Relaxed structures from a DFT study of Al at the Σ7 (321)[-111] symmetric tilt grain boundary in fcc Cu

They can include metastable forms and reference structures, such as a clean host or a free molecule. Learned potentials proposed many of the starting structures, and made any amorphous part.

A slab (Cu200), relaxed in r2SCAN with the first 32 atoms held:
200
Lattice="8.2576 -3.8621 0 8.2576 7.7243 0 0 0 36.37" pbc="T T F"
Cu 4.974 -0.899 16.291
Cu 11.168 -0.899 16.291
Cu 9.103 2.963 16.291
Cu 15.297 2.963 16.291
Cu 6.921 -2.365 17.173
Cu 4.856 1.497 17.173
Cu 11.05 1.497 17.173
Cu 8.985 5.359 17.173
Cu 0.884 0.216 17.443
Cu 7.078 0.216 17.443
Cu 5.014 4.078 17.443
Cu 11.207 4.078 17.443
Cu 2.869 -1.207 17.562
Cu 9.063 -1.207 17.562
Cu 6.998 2.655 17.562
Cu 13.192 2.655 17.562
Cu 5.237 -0.889 18.631
Cu 11.431 -0.889 18.631
Cu 9.366 2.973 18.631
Cu 15.559 2.973 18.631
Cu 3.312 0.571 19.028
Cu 9.506 0.571 19.028
Cu 7.441 4.433 19.028
Cu 13.635 4.433 19.028
Cu 9.502 -2.153 19.629
Cu 7.438 1.709 19.629
Cu 13.631 1.709 19.629
Cu 11.566 5.571 19.629
Cu 7.442 -0.772 19.793
Cu 5.377 3.09 19.793
Cu 11.571 3.09 19.793
Cu 9.506 6.952 19.793
Cu 9.112 -2.842 6.508
Cu 7.048 1.02 6.508
Cu 13.241 1.02 6.508
Cu 11.177 4.883 6.508
Cu 2.886 -0.375 6.901
Cu 9.079 -0.375 6.901
Cu 7.015 3.487 6.901
Cu 13.208 3.488 6.901
Cu 4.951 -1.746 7.31
Cu 2.886 2.116 7.31
Cu 9.08 2.116 7.31
Cu 7.015 5.978 7.31
Cu 7.004 -3.14 7.754
Cu 4.939 0.723 7.754
Cu 11.132 0.723 7.754
Cu 9.068 4.585 7.754
Cu 6.99 -0.691 8.221
Cu 4.926 3.171 8.222
Cu 11.119 3.171 8.221
Cu 9.055 7.034 8.222
Cu 9.061 -2.032 8.762
Cu 6.996 1.83 8.762
Cu 13.19 1.83 8.762
Cu 11.125 5.692 8.762
Cu 2.886 0.459 9.226
Cu 9.079 0.459 9.226
Cu 7.015 4.321 9.226
Cu 13.208 4.321 9.226
Cu 4.956 -0.92 9.695
Cu 11.149 -0.92 9.695
Cu 9.085 2.942 9.695
Cu 15.278 2.942 9.695
Cu 7.017 -2.303 10.172
Cu 4.952 1.559 10.172
Cu 11.145 1.559 10.172
Cu 9.081 5.421 10.172
Cu 0.828 0.165 10.642
Cu 7.021 0.165 10.642
Cu 4.957 4.027 10.642
Cu 11.15 4.027 10.642
Cu 2.896 -1.21 11.13
Cu 9.089 -1.21 11.13
Cu 7.025 2.653 11.13
Cu 13.218 2.653 11.13
Cu 2.896 1.277 11.598
Cu 9.089 1.277 11.598
Cu 7.025 5.139 11.598
Cu 13.218 5.14 11.598
Cu 4.959 -0.094 12.08
Cu 11.153 -0.094 12.08
Cu 9.088 3.768 12.08
Cu 15.281 3.768 12.08
Cu 7.031 -1.478 12.573
Cu 4.967 2.384 12.573
Cu 11.16 2.384 12.573
Cu 9.096 6.246 12.573
Cu 9.09 -2.877 13.033
Cu 7.026 0.985 13.033
Cu 13.219 0.985 13.033
Cu 11.155 4.847 13.033
Cu 2.896 -0.373 13.523
Cu 9.089 -0.373 13.523
Cu 7.025 3.489 13.523
Cu 13.218 3.489 13.523
Cu 4.97 -1.743 13.963
Cu 2.906 2.119 13.963
Cu 9.099 2.119 13.963
Cu 7.035 5.981 13.963
Cu 7.026 -3.118 14.481
Cu 4.962 0.744 14.481
Cu 11.155 0.744 14.481
Cu 9.09 4.606 14.481
Cu 7.052 -0.683 15.02
Cu 4.987 3.179 15.02
Cu 11.181 3.179 15.02
Cu 9.116 7.041 15.02
Cu 9.081 -2.077 15.37
Cu 7.017 1.785 15.37
Cu 13.21 1.785 15.37
Cu 11.145 5.647 15.37
Cu 2.907 0.519 15.898
Cu 9.1 0.519 15.898
Cu 7.036 4.381 15.897
Cu 13.229 4.381 15.898
Cu 7.445 -3.176 20.478
Cu 5.38 0.687 20.478
Cu 11.573 0.686 20.479
Cu 9.509 4.549 20.478
Cu 5.398 -1.774 20.981
Cu 3.333 2.088 20.981
Cu 9.527 2.088 20.981
Cu 7.462 5.95 20.981
Cu 3.298 -0.412 21.389
Cu 9.492 -0.412 21.389
Cu 7.427 3.45 21.389
Cu 13.62 3.45 21.389
Cu 1.25 0.926 21.917
Cu 7.443 0.926 21.917
Cu 5.378 4.788 21.917
Cu 11.572 4.788 21.917
Cu 7.452 -1.522 22.348
Cu 5.387 2.34 22.348
Cu 11.581 2.34 22.348
Cu 9.517 6.202 22.348
Cu 5.369 -0.14 22.868
Cu 11.562 -0.141 22.868
Cu 9.498 3.721 22.868
Cu 15.691 3.721 22.868
Cu 3.313 1.233 23.336
Cu 9.506 1.232 23.336
Cu 7.442 5.095 23.336
Cu 13.635 5.095 23.336
Cu 3.307 -1.25 23.794
Cu 9.5 -1.251 23.794
Cu 7.436 2.612 23.794
Cu 13.629 2.612 23.794
Cu 1.245 0.123 24.29
Cu 7.438 0.123 24.29
Cu 5.374 3.985 24.29
Cu 11.567 3.985 24.29
Cu 7.438 -2.351 24.764
Cu 5.374 1.512 24.764
Cu 11.567 1.511 24.763
Cu 9.502 5.373 24.763
Cu 5.371 -0.977 25.248
Cu 3.306 2.885 25.248
Cu 9.5 2.884 25.247
Cu 7.435 6.747 25.248
Cu 3.306 0.395 25.724
Cu 9.499 0.395 25.725
Cu 7.434 4.258 25.725
Cu 13.628 4.258 25.725
Cu 9.493 -2.077 26.193
Cu 7.429 1.785 26.193
Cu 13.622 1.786 26.193
Cu 11.557 5.648 26.193
Cu 7.433 -0.692 26.679
Cu 5.369 3.17 26.677
Cu 11.562 3.17 26.677
Cu 9.498 7.032 26.678
Cu 7.427 -3.171 27.143
Cu 5.363 0.69 27.142
Cu 11.556 0.69 27.142
Cu 9.492 4.553 27.142
Cu 5.344 -1.805 27.609
Cu 3.279 2.057 27.609
Cu 9.472 2.057 27.609
Cu 7.408 5.92 27.609
Cu 3.273 -0.461 28.145
Cu 9.466 -0.462 28.146
Cu 7.401 3.401 28.145
Cu 13.595 3.401 28.145
Cu 1.221 0.951 28.615
Cu 7.414 0.951 28.615
Cu 5.35 4.814 28.614
Cu 11.543 4.814 28.614
Cu 7.427 -1.517 29.064
Cu 5.362 2.345 29.062
Cu 11.555 2.345 29.062
Cu 9.491 6.207 29.062
Cu 5.359 -0.147 29.468
Cu 11.552 -0.147 29.467
Cu 9.488 3.715 29.467
Cu 15.681 3.715 29.468
Cu 3.329 1.247 29.864
Cu 9.523 1.247 29.864
Cu 7.458 5.109 29.864
Cu 13.651 5.109 29.864
